Relaxed structures: Fm-3m CaF2(111) on P63mc PbI2(0001) [4H polytype]

4 cells of CaF2(111) on 3 of PbI2(0001), with [1-10] along [1-100]; the film is strained by +3.1% and +3.1% in the plane and −3.0% along its normal. The learned potential PET-MAD placed the film on the substrate, for up to three pairs of terminations. DFT then relaxed up to 6 Å on each side of the interface, with the rest of the substrate held and the rest of the film rigid, and the same atoms of each slab alone.

The interface (24 Ca, 48 F, 24 I and 12 Pb atoms), relaxed in r2SCAN+rVV10:
108
Lattice="0 7.915 0 -6.8545 -3.9575 0 0 0 60.48" pbc="T T F"
I -4.572 2.634 7.932
I -0.002 2.634 7.932
I -2.287 6.591 7.932
Pb -2.286 1.314 9.817
Pb -4.57 5.271 9.817
Pb -0.001 5.271 9.817
I -4.574 -0.005 11.694
I -2.289 3.953 11.694
I -0.004 7.91 11.694
I -4.57 -2.638 15.023
I -2.285 1.319 15.023
I 0 5.277 15.023
Pb -2.285 -1.319 16.905
Pb -4.57 2.638 16.905
Pb 0 2.638 16.905
I -4.57 0 18.786
I 0 0 18.786
I -2.285 3.958 18.786
I -2.285 -1.319 22.084
I -4.57 2.638 22.084
I 0 2.638 22.084
Pb -4.57 -2.638 23.966
Pb -2.285 1.319 23.966
Pb 0 5.277 23.966
I -4.57 0 25.847
I 0 0 25.847
I -2.285 3.958 25.847
I -2.325 1.289 29.159
I -4.535 5.262 29.159
I -0.006 5.31 29.162
Pb -0.005 2.635 31.017
Pb -2.282 6.584 31.045
Pb -4.574 2.641 31.055
I -6.848 -3.933 32.928
I -4.63 -0.018 32.893
I -2.231 3.932 32.918
F -0.184 2.036 35.849
F -3.564 0.038 35.914
F -3.624 3.996 35.89
F -0.186 5.954 35.852
Ca -5.894 0.037 36.599
Ca -2.455 2.018 36.607
Ca -5.893 3.995 36.597
Ca -2.455 5.97 36.609
F -4.757 -1.938 37.33
F -1.294 0.038 37.337
F -4.756 2.013 37.33
F -1.323 3.994 37.339
F -5.892 0.037 38.886
F -2.462 2.013 38.885
F -5.883 3.994 38.888
F -2.462 5.976 38.886
Ca -4.747 -1.942 39.625
Ca -1.316 0.037 39.628
Ca -4.747 2.015 39.624
Ca -1.319 3.994 39.63
F -3.604 0.037 40.352
F -0.178 2.015 40.352
F -3.601 3.994 40.352
F -0.178 5.973 40.352
F -4.746 -1.942 41.933
F -1.319 0.037 41.933
F -4.746 2.016 41.933
F -1.319 3.994 41.933
Ca -3.604 0.037 42.662
Ca -0.176 2.015 42.662
Ca -3.604 3.994 42.662
Ca -0.176 5.973 42.662
F -5.888 0.037 43.392
F -2.461 2.015 43.392
F -5.888 3.994 43.392
F -2.461 5.973 43.392
F -3.604 0.037 44.974
F -0.176 2.016 44.974
F -3.604 3.994 44.974
F -0.176 5.973 44.974
Ca -5.888 0.037 45.703
Ca -2.461 2.015 45.703
Ca -5.888 3.994 45.703
Ca -2.461 5.973 45.703
F -4.746 -1.942 46.432
F -1.318 0.037 46.432
F -4.746 2.015 46.432
F -1.318 3.994 46.432
F -5.887 0.036 48.016
F -2.46 2.015 48.016
F -5.887 3.993 48.016
F -2.46 5.972 48.016
Ca -4.749 -1.942 48.748
Ca -1.321 0.036 48.748
Ca -4.749 2.015 48.748
Ca -1.321 3.994 48.748
F -3.601 0.037 49.484
F -0.173 2.016 49.484
F -3.601 3.994 49.484
F -0.173 5.973 49.484
F -4.741 -1.942 51.035
F -1.314 0.037 51.035
F -4.741 2.016 51.035
F -1.314 3.994 51.035
Ca -3.6 0.035 51.78
Ca -0.173 2.014 51.78
Ca -3.6 3.993 51.78
Ca -0.173 5.971 51.78
F -5.882 0.039 52.532
F -2.455 2.018 52.532
F -5.882 3.997 52.532
F -2.455 5.975 52.532

The strained slab of Fm-3m CaF2(111) alone (24 Ca and 48 F atoms), relaxed in r2SCAN+rVV10:
72
Lattice="0 7.915 0 -6.8545 -3.9575 0 0 0 30.24" pbc="T T F"
F -3.602 0.033 6.77
F -0.174 2.013 6.769
F -3.603 3.993 6.772
F -0.175 5.972 6.772
Ca -5.889 0.034 7.523
Ca -2.463 2.014 7.524
Ca -5.891 3.994 7.523
Ca -2.461 5.971 7.523
F -4.745 -1.943 8.268
F -1.318 0.038 8.266
F -4.743 2.014 8.267
F -1.317 3.991 8.268
F -5.889 0.036 9.82
F -2.464 2.015 9.821
F -5.891 3.992 9.818
F -2.461 5.972 9.817
Ca -4.747 -1.944 10.556
Ca -1.322 0.037 10.556
Ca -4.748 2.015 10.554
Ca -1.32 3.996 10.556
F -3.604 0.037 11.288
F -0.178 2.016 11.287
F -3.606 3.996 11.287
F -0.178 5.973 11.288
F -4.749 -1.94 12.873
F -1.322 0.038 12.873
F -4.749 2.017 12.873
F -1.322 3.996 12.873
Ca -3.607 0.038 13.602
Ca -0.18 2.017 13.602
Ca -3.607 3.996 13.602
Ca -0.18 5.974 13.602
F -5.891 0.038 14.331
F -2.464 2.017 14.331
F -5.891 3.996 14.331
F -2.464 5.974 14.331
F -3.607 0.038 15.913
F -0.18 2.017 15.913
F -3.607 3.996 15.913
F -0.18 5.975 15.913
Ca -5.892 0.038 16.642
Ca -2.465 2.017 16.642
Ca -5.892 3.996 16.642
Ca -2.465 5.974 16.642
F -4.749 -1.941 17.372
F -1.322 0.038 17.372
F -4.749 2.017 17.372
F -1.322 3.996 17.372
F -5.891 0.037 18.955
F -2.463 2.016 18.955
F -5.891 3.995 18.955
F -2.463 5.974 18.955
Ca -4.752 -1.941 19.687
Ca -1.325 0.038 19.687
Ca -4.752 2.017 19.687
Ca -1.325 3.995 19.687
F -3.604 0.038 20.424
F -0.177 2.017 20.424
F -3.604 3.996 20.424
F -0.177 5.974 20.424
F -4.744 -1.94 21.975
F -1.317 0.039 21.975
F -4.744 2.017 21.975
F -1.317 3.996 21.975
Ca -3.603 0.037 22.719
Ca -0.176 2.015 22.719
Ca -3.603 3.994 22.719
Ca -0.176 5.973 22.719
F -5.885 0.041 23.471
F -2.458 2.019 23.471
F -5.885 3.998 23.471
F -2.458 5.977 23.471
